Relaxed crystal structures

ZrGaSi2 (I4/mmm), relaxed in r2SCAN:
{"group": "I4/mmm", "cell": {"a": 3.712, "c": 19.816}, "sites": [["Zr", "4e", 0, 0, 0.1424], ["Ga", "4c", 0, 0.5, 0], ["Si", "4d", 0, 0.5, 0.25], ["Si", "4e", 0, 0, 0.3931]]}

ZrGaSi2 (Cmcm), relaxed in r2SCAN:
{"group": "Cmcm", "cell": {"a": 3.789, "b": 19.526, "c": 3.703}, "sites": [["Zr", "4c", 0, 0.0778, 0.25], ["Si", "4c", 0, 0.4597, 0.25], ["Ga", "4c", 0, 0.6907, 0.25], ["Si", "4c", 0, 0.8173, 0.25]]}

ZrGaSi2 (I4/mmm), relaxed in r2SCAN:
{"group": "I4/mmm", "cell": {"a": 3.903, "c": 8.475}, "sites": [["Zr", "2a", 0, 0, 0], ["Ga", "2b", 0, 0, 0.5], ["Si", "4d", 0, 0.5, 0.25]]}

ZrGaSi2 (Pmmn), relaxed in r2SCAN:
{"group": "Pmmn", "origin": 1, "cell": {"a": 3.704, "b": 3.677, "c": 100.786}, "sites": [["Si", "2b", 0, 0.5, 0], ["Zr", "2a", 0, 0, 0.0212], ["Si", "2a", 0, 0, 0.9709], ["Si", "2b", 0, 0.5, 0.9556], ["Zr", "2b", 0, 0.5, 0.0523], ["Si", "2a", 0, 0, 0.0736], ["Si", "2a", 0, 0, 0.9265], ["Zr", "2b", 0, 0.5, 0.9052], ["Si", "2b", 0, 0.5, 0.1027], ["Si", "2a", 0, 0, 0.1179], ["Zr", "2a", 0, 0, 0.8742], ["Si", "2b", 0, 0.5, 0.147], ["Si", "2b", 0, 0.5, 0.8529], ["Zr", "2a", 0, 0, 0.1683], ["Si", "2a", 0, 0, 0.8238], ["Si", "2b", 0, 0.5, 0.8085], ["Zr", "2b", 0, 0.5, 0.1994], ["Si", "2a", 0, 0, 0.2206], ["Si", "2a", 0, 0, 0.7794], ["Zr", "2b", 0, 0.5, 0.7582], ["Si", "2b", 0, 0.5, 0.2498], ["Si", "2a", 0, 0, 0.2651], ["Zr", "2a", 0, 0, 0.727], ["Si", "2b", 0, 0.5, 0.2942], ["Si", "2b", 0, 0.5, 0.7057], ["Zr", "2a", 0, 0, 0.3154], ["Si", "2a", 0, 0, 0.6764], ["Si", "2b", 0, 0.5, 0.6611], ["Zr", "2b", 0, 0.5, 0.3463], ["Si", "2a", 0, 0, 0.3679], ["Ga", "2a", 0, 0, 0.6319], ["Ga", "2b", 0, 0.5, 0.3991], ["Ga", "2b", 0, 0.5, 0.6124], ["Ga", "2a", 0, 0, 0.423], ["Ga", "2a", 0, 0, 0.5799], ["Ga", "2b", 0, 0.5, 0.4433], ["Ga", "2b", 0, 0.5, 0.5505], ["Ga", "2a", 0, 0, 0.4701], ["Ga", "2a", 0, 0, 0.5217], ["Ga", "2b", 0, 0.5, 0.5014]]}

ZrGaSi2 (Pmma), relaxed in r2SCAN:
{"group": "Pmma", "cell": {"a": 3.751, "b": 3.826, "c": 100.634}, "sites": [["Si", "2e", 0.25, 0, 0.0083], ["Zr", "2f", 0.25, 0.5, 0.9861], ["Ga", "2e", 0.25, 0, 0.9633], ["Ga", "2f", 0.25, 0.5, 0.0362], ["Zr", "2e", 0.25, 0, 0.059], ["Si", "2f", 0.25, 0.5, 0.9354], ["Si", "2f", 0.25, 0.5, 0.0813], ["Zr", "2e", 0.25, 0, 0.9132], ["Ga", "2e", 0.25, 0, 0.1092], ["Ga", "2f", 0.25, 0.5, 0.8903], ["Zr", "2f", 0.25, 0.5, 0.132], ["Si", "2e", 0.25, 0, 0.8624], ["Si", "2e", 0.25, 0, 0.1542], ["Zr", "2f", 0.25, 0.5, 0.8402], ["Ga", "2e", 0.25, 0, 0.8174], ["Ga", "2f", 0.25, 0.5, 0.1821], ["Zr", "2e", 0.25, 0, 0.2049], ["Si", "2f", 0.25, 0.5, 0.7896], ["Si", "2f", 0.25, 0.5, 0.2271], ["Zr", "2e", 0.25, 0, 0.7673], ["Ga", "2e", 0.25, 0, 0.255], ["Ga", "2f", 0.25, 0.5, 0.7444], ["Zr", "2f", 0.25, 0.5, 0.2778], ["Si", "2e", 0.25, 0, 0.7166], ["Si", "2e", 0.25, 0, 0.2998], ["Zr", "2f", 0.25, 0.5, 0.6941], ["Ga", "2e", 0.25, 0, 0.6723], ["Ga", "2f", 0.25, 0.5, 0.3283], ["Zr", "2e", 0.25, 0, 0.3506], ["Si", "2f", 0.25, 0.5, 0.6453], ["Si", "2f", 0.25, 0.5, 0.3708], ["Si", "2e", 0.25, 0, 0.3839], ["Si", "2e", 0.25, 0, 0.6024], ["Si", "2f", 0.25, 0.5, 0.589], ["Si", "2f", 0.25, 0.5, 0.4248], ["Si", "2e", 0.25, 0, 0.4384], ["Si", "2e", 0.25, 0, 0.5478], ["Si", "2f", 0.25, 0.5, 0.5343], ["Si", "2f", 0.25, 0.5, 0.4796], ["Si", "2e", 0.25, 0, 0.4931]]}

ZrGaSi (Cmcm), relaxed in r2SCAN:
{"group": "Cmcm", "cell": {"a": 3.815, "b": 14.714, "c": 3.729}, "sites": [["Zr", "4c", 0, 0.0954, 0.25], ["Si", "4c", 0, 0.443, 0.25], ["Ga", "4c", 0, 0.7512, 0.25]]}

ZrGaSi2 (Pmma), relaxed in r2SCAN:
{"group": "Pmma", "cell": {"a": 3.758, "b": 3.784, "c": 97.439}, "sites": [["Si", "2e", 0.25, 0, 0.0079], ["Zr", "2f", 0.25, 0.5, 0.9843], ["Si", "2e", 0.25, 0, 0.9626], ["Si", "2f", 0.25, 0.5, 0.0375], ["Zr", "2e", 0.25, 0, 0.0592], ["Si", "2f", 0.25, 0.5, 0.9329], ["Si", "2f", 0.25, 0.5, 0.0828], ["Zr", "2e", 0.25, 0, 0.9093], ["Si", "2e", 0.25, 0, 0.1125], ["Si", "2f", 0.25, 0.5, 0.8876], ["Zr", "2f", 0.25, 0.5, 0.1342], ["Si", "2e", 0.25, 0, 0.8579], ["Si", "2e", 0.25, 0, 0.1579], ["Zr", "2f", 0.25, 0.5, 0.8344], ["Si", "2e", 0.25, 0, 0.8125], ["Si", "2f", 0.25, 0.5, 0.1875], ["Zr", "2e", 0.25, 0, 0.2091], ["Si", "2f", 0.25, 0.5, 0.7826], ["Si", "2f", 0.25, 0.5, 0.2333], ["Zr", "2e", 0.25, 0, 0.7598], ["Si", "2e", 0.25, 0, 0.2629], ["Ga", "2f", 0.25, 0.5, 0.7375], ["Zr", "2f", 0.25, 0.5, 0.2853], ["Ga", "2e", 0.25, 0, 0.7135], ["Ga", "2e", 0.25, 0, 0.3091], ["Ga", "2f", 0.25, 0.5, 0.6908], ["Zr", "2e", 0.25, 0, 0.667], ["Ga", "2f", 0.25, 0.5, 0.3318], ["Ga", "2e", 0.25, 0, 0.3562], ["Ga", "2f", 0.25, 0.5, 0.6438], ["Zr", "2f", 0.25, 0.5, 0.3807], ["Ga", "2e", 0.25, 0, 0.6224], ["Ga", "2e", 0.25, 0, 0.4048], ["Ga", "2f", 0.25, 0.5, 0.5983], ["Si", "2e", 0.25, 0, 0.5784], ["Si", "2f", 0.25, 0.5, 0.5638], ["Si", "2f", 0.25, 0.5, 0.4505], ["Si", "2e", 0.25, 0, 0.4645], ["Si", "2e", 0.25, 0, 0.5212], ["Si", "2f", 0.25, 0.5, 0.5071]]}

ZrGa2Si (I4/mmm), relaxed in r2SCAN:
{"group": "I4/mmm", "cell": {"a": 3.815, "c": 9.15}, "sites": [["Zr", "2a", 0, 0, 0], ["Si", "2b", 0, 0, 0.5], ["Ga", "4d", 0, 0.5, 0.25]]}

ZrGaSi2 (Pmma), relaxed in r2SCAN:
{"group": "Pmma", "cell": {"a": 3.755, "b": 3.791, "c": 99.541}, "sites": [["Si", "2e", 0.25, 0, 0.008], ["Zr", "2f", 0.25, 0.5, 0.9853], ["Ga", "2e", 0.25, 0, 0.9632], ["Si", "2f", 0.25, 0.5, 0.0365], ["Zr", "2e", 0.25, 0, 0.0586], ["Si", "2f", 0.25, 0.5, 0.9343], ["Si", "2f", 0.25, 0.5, 0.0821], ["Zr", "2e", 0.25, 0, 0.9124], ["Ga", "2e", 0.25, 0, 0.1102], ["Ga", "2f", 0.25, 0.5, 0.8895], ["Zr", "2f", 0.25, 0.5, 0.1331], ["Si", "2e", 0.25, 0, 0.8615], ["Si", "2e", 0.25, 0, 0.155], ["Zr", "2f", 0.25, 0.5, 0.8381], ["Ga", "2e", 0.25, 0, 0.816], ["Si", "2f", 0.25, 0.5, 0.1837], ["Zr", "2e", 0.25, 0, 0.2059], ["Si", "2f", 0.25, 0.5, 0.7875], ["Si", "2f", 0.25, 0.5, 0.2285], ["Zr", "2e", 0.25, 0, 0.7647], ["Si", "2e", 0.25, 0, 0.2571], ["Ga", "2f", 0.25, 0.5, 0.7427], ["Zr", "2f", 0.25, 0.5, 0.2792], ["Si", "2e", 0.25, 0, 0.7139], ["Si", "2e", 0.25, 0, 0.302], ["Zr", "2f", 0.25, 0.5, 0.6912], ["Ga", "2e", 0.25, 0, 0.6688], ["Ga", "2f", 0.25, 0.5, 0.3312], ["Zr", "2e", 0.25, 0, 0.3556], ["Ga", "2f", 0.25, 0.5, 0.6484], ["Ga", "2e", 0.25, 0, 0.624], ["Ga", "2f", 0.25, 0.5, 0.379], ["Si", "2f", 0.25, 0.5, 0.6044], ["Si", "2e", 0.25, 0, 0.5902], ["Si", "2e", 0.25, 0, 0.4238], ["Si", "2f", 0.25, 0.5, 0.4375], ["Si", "2f", 0.25, 0.5, 0.5485], ["Si", "2e", 0.25, 0, 0.5347], ["Si", "2e", 0.25, 0, 0.4792], ["Si", "2f", 0.25, 0.5, 0.493]]}

ZrGaSi2 (Cmcm), relaxed in r2SCAN:
{"group": "Cmcm", "cell": {"a": 3.735, "b": 40.839, "c": 3.674}, "sites": [["Ga", "4c", 0, 0.0223, 0.25], ["Ga", "4c", 0, 0.9299, 0.25], ["Si", "4c", 0, 0.5656, 0.25], ["Zr", "4c", 0, 0.3785, 0.25], ["Si", "4c", 0, 0.1396, 0.25], ["Si", "4c", 0, 0.8223, 0.25], ["Zr", "4c", 0, 0.6977, 0.25], ["Si", "4c", 0, 0.2498, 0.25]]}

ZrGaSi2 (Cmcm), relaxed in r2SCAN:
{"group": "Cmcm", "cell": {"a": 3.743, "b": 198, "c": 3.782}, "sites": [["Si", "4c", 0, 0.0035, 0.25], ["Si", "4c", 0, 0.5105, 0.25], ["Si", "4c", 0, 0.4825, 0.25], ["Si", "4c", 0, 0.9755, 0.25], ["Si", "4c", 0, 0.0315, 0.25], ["Si", "4c", 0, 0.5384, 0.25], ["Ga", "4c", 0, 0.4543, 0.25], ["Ga", "4c", 0, 0.9453, 0.25], ["Ga", "4c", 0, 0.5555, 0.25], ["Zr", "4c", 0, 0.0662, 0.25], ["Si", "4c", 0, 0.4304, 0.25], ["Si", "4c", 0, 0.9225, 0.25], ["Zr", "4c", 0, 0.5815, 0.25], ["Si", "4c", 0, 0.0921, 0.25], ["Si", "4c", 0, 0.4079, 0.25], ["Zr", "4c", 0, 0.8971, 0.25], ["Si", "4c", 0, 0.6067, 0.25], ["Si", "4c", 0, 0.1145, 0.25], ["Zr", "4c", 0, 0.3816, 0.25], ["Si", "4c", 0, 0.8709, 0.25], ["Si", "4c", 0, 0.6291, 0.25], ["Zr", "4c", 0, 0.1398, 0.25], ["Si", "4c", 0, 0.3563, 0.25], ["Si", "4c", 0, 0.8485, 0.25], ["Zr", "4c", 0, 0.6553, 0.25], ["Si", "4c", 0, 0.1661, 0.25], ["Si", "4c", 0, 0.3339, 0.25], ["Zr", "4c", 0, 0.8233, 0.25], ["Si", "4c", 0, 0.6809, 0.25], ["Si", "4c", 0, 0.1889, 0.25], ["Zr", "4c", 0, 0.3082, 0.25], ["Ga", "4c", 0, 0.7967, 0.25], ["Ga", "4c", 0, 0.7032, 0.25], ["Zr", "4c", 0, 0.2151, 0.25], ["Ga", "4c", 0, 0.2856, 0.25], ["Ga", "4c", 0, 0.7734, 0.25], ["Ga", "4c", 0, 0.7266, 0.25], ["Zr", "4c", 0, 0.2616, 0.25], ["Ga", "4c", 0, 0.2382, 0.25], ["Ga", "4c", 0, 0.75, 0.25]]}

ZrGaSi2 (P-1), relaxed in r2SCAN:
{"group": "P-1", "cell": {"a": 3.702, "b": 3.674, "c": 101.397, "alpha": 91.01, "beta": 90.81, "gamma": 89.97}, "sites": [["Si", "2i", 0.75, 0.25, 0], ["Zr", "2i", 0.7582, 0.7603, 0.0211], ["Si", "2i", 0.7387, 0.7359, 0.9711], ["Si", "2i", 0.7328, 0.2284, 0.9559], ["Zr", "2i", 0.7703, 0.2754, 0.052], ["Si", "2i", 0.7786, 0.7857, 0.0731], ["Si", "2i", 0.7215, 0.7143, 0.927], ["Zr", "2i", 0.7132, 0.204, 0.9058], ["Si", "2i", 0.7898, 0.2999, 0.102], ["Si", "2i", 0.7957, 0.8073, 0.1172], ["Zr", "2i", 0.7012, 0.6889, 0.875], ["Si", "2i", 0.807, 0.3214, 0.1461], ["Si", "2i", 0.6929, 0.1786, 0.8538], ["Zr", "2i", 0.8153, 0.8317, 0.1672], ["Si", "2i", 0.6817, 0.6644, 0.8249], ["Si", "2i", 0.6758, 0.157, 0.8098], ["Zr", "2i", 0.8273, 0.3468, 0.1981], ["Si", "2i", 0.8355, 0.8572, 0.2192], ["Si", "2i", 0.6645, 0.6429, 0.7808], ["Zr", "2i", 0.6563, 0.1326, 0.7597], ["Si", "2i", 0.8468, 0.3713, 0.2482], ["Si", "2i", 0.8527, 0.8787, 0.2634], ["Zr", "2i", 0.6442, 0.6174, 0.7288], ["Si", "2i", 0.8639, 0.3929, 0.2924], ["Si", "2i", 0.6359, 0.1071, 0.7076], ["Zr", "2i", 0.872, 0.9033, 0.3135], ["Si", "2i", 0.6244, 0.5927, 0.6783], ["Si", "2i", 0.619, 0.0852, 0.663], ["Zr", "2i", 0.8837, 0.4183, 0.3443], ["Si", "2i", 0.8866, 0.9282, 0.3649], ["Ga", "2i", 0.6099, 0.5711, 0.6334], ["Ga", "2i", 0.9377, 0.936, 0.3886], ["Ga", "2i", 0.8723, 0.9358, 0.4145], ["Ga", "2i", 0.9681, 0.9645, 0.4523], ["Ga", "2i", 0.8329, 0.9481, 0.4783], ["Ga", "2i", 0.7439, 0.7402, 0.5036], ["Ga", "2i", 0.4364, 0.439, 0.3946], ["Ga", "2i", 0.3706, 0.4385, 0.4205], ["Ga", "2i", 0.4777, 0.4617, 0.4447], ["Ga", "2i", 0.3474, 0.4496, 0.4701]]}

ZrGaSi2 (Cmmm), relaxed in r2SCAN:
{"group": "Cmmm", "cell": {"a": 3.665, "b": 184.344, "c": 3.7}, "sites": [["Zr", "4i", 0, 0.0804, 0], ["Zr", "4i", 0, 0.1609, 0], ["Zr", "4i", 0, 0.2415, 0], ["Zr", "4i", 0, 0.322, 0], ["Zr", "4i", 0, 0.4026, 0], ["Zr", "4j", 0, 0.1206, 0.5], ["Zr", "4j", 0, 0.2012, 0.5], ["Zr", "4j", 0, 0.2817, 0.5], ["Zr", "4j", 0, 0.3623, 0.5], ["Ga", "4i", 0, 0.444, 0], ["Ga", "4i", 0, 0.4582, 0], ["Ga", "4i", 0, 0.4791, 0], ["Ga", "4i", 0, 0.4933, 0], ["Ga", "4j", 0, 0.0108, 0.5], ["Ga", "4j", 0, 0.025, 0.5], ["Ga", "4j", 0, 0.0384, 0.5], ["Ga", "4j", 0, 0.0525, 0.5], ["Ga", "4j", 0, 0.0682, 0.5], ["Si", "4i", 0, 0.109, 0], ["Si", "4i", 0, 0.1333, 0], ["Si", "4i", 0, 0.1896, 0], ["Si", "4i", 0, 0.2139, 0], ["Si", "4i", 0, 0.2702, 0], ["Si", "4i", 0, 0.2944, 0], ["Si", "4i", 0, 0.3507, 0], ["Si", "4i", 0, 0.375, 0], ["Si", "4i", 0, 0.431, 0], ["Si", "4j", 0, 0.0928, 0.5], ["Si", "4j", 0, 0.1493, 0.5], ["Si", "4j", 0, 0.1736, 0.5], ["Si", "4j", 0, 0.2299, 0.5], ["Si", "4j", 0, 0.2542, 0.5], ["Si", "4j", 0, 0.3104, 0.5], ["Si", "4j", 0, 0.3347, 0.5], ["Si", "4j", 0, 0.391, 0.5], ["Si", "4j", 0, 0.4156, 0.5]]}

ZrGaSi2 (Imma), relaxed in r2SCAN:
{"group": "Imma", "cell": {"a": 3.727, "b": 3.745, "c": 60.29}, "sites": [["Zr", "4e", 0, 0.25, 0.0257], ["Zr", "4e", 0, 0.25, 0.5962], ["Zr", "4e", 0, 0.25, 0.8536], ["Ga", "4e", 0, 0.25, 0.1845], ["Ga", "4e", 0, 0.25, 0.2857], ["Ga", "4e", 0, 0.25, 0.6817], ["Si", "4e", 0, 0.25, 0.1094], ["Si", "4e", 0, 0.25, 0.3647], ["Si", "4e", 0, 0.25, 0.439], ["Si", "4e", 0, 0.25, 0.5127], ["Si", "4e", 0, 0.25, 0.7388], ["Si", "4e", 0, 0.25, 0.939]]}
